Relaxed crystal structures

FeTiO3F (Cc), relaxed in r2SCAN+U:
{"group": "Cc", "cell": {"a": 6.053, "b": 9.267, "c": 5.512, "beta": 122.83}, "sites": [["Fe", "4a", 0.014, 0.8772, 0.008], ["Ti", "4a", 0.4602, 0.8536, 0.969], ["O", "4a", 0.1567, 0.0295, 0.2968], ["O", "4a", 0.8494, 0.728, 0.6869], ["O", "4a", 0.3285, 0.7172, 0.6766], ["F", "4a", 0.6328, 0.0239, 0.2852]]}

MnTiO3F (Cc), relaxed in r2SCAN+U:
{"group": "Cc", "cell": {"a": 6.127, "b": 9.15, "c": 5.377, "beta": 121.38}, "sites": [["Mn", "4a", 0.008, 0.8813, 0.002], ["Ti", "4a", 0.4653, 0.8522, 0.9741], ["O", "4a", 0.1591, 0.0303, 0.3032], ["O", "4a", 0.8694, 0.7347, 0.6993], ["O", "4a", 0.3308, 0.7118, 0.6707], ["F", "4a", 0.6161, 0.0216, 0.2727]]}

MnTiO(PO4) (C2/c), relaxed in r2SCAN+U:
{"group": "C2/c", "cell": {"a": 7.721, "b": 7.769, "c": 7.335, "beta": 121.06}, "sites": [["Ti", "4a", 0, 0, 0], ["Mn", "4c", 0.25, 0.25, 0], ["P", "4e", 0, 0.3732, 0.25], ["O", "4e", 0, 0.9024, 0.25], ["O", "8f", 0.814, 0.4911, 0.1356], ["O", "8f", 0.028, 0.2569, 0.0973]]}

TiRuO4 (I41/a), relaxed in r2SCAN+U:
{"group": "I4_1/a", "origin": 2, "cell": {"a": 9.208, "c": 5.974}, "sites": [["Ru", "8c", 0, 0, 0], ["Ti", "8d", 0, 0, 0.5], ["O", "16f", 0.1489, 0.1501, -0.0027], ["O", "16f", 0.1515, 0.1501, 0.5069]]}

Ti2GeTc3O12 (I41md), relaxed in r2SCAN+U:
{"group": "I4_1md", "cell": {"a": 6.494, "c": 18.086}, "sites": [["Tc", "4a", 0, 0, 0], ["Tc", "4a", 0, 0, 0.3338], ["Tc", "4a", 0, 0, 0.6665], ["Ti", "4a", 0, 0, 0.1683], ["Ge", "4a", 0, 0, 0.5006], ["Ti", "4a", 0, 0, 0.8333], ["O", "8b", 0, 0.3045, -0.0001], ["O", "8b", 0, 0.3057, 0.3345], ["O", "8b", 0, 0.3103, 0.6702], ["O", "8b", 0, 0.3045, 0.1635], ["O", "8b", 0, 0.2991, 0.4979], ["O", "8b", 0, 0.3078, 0.8285]]}
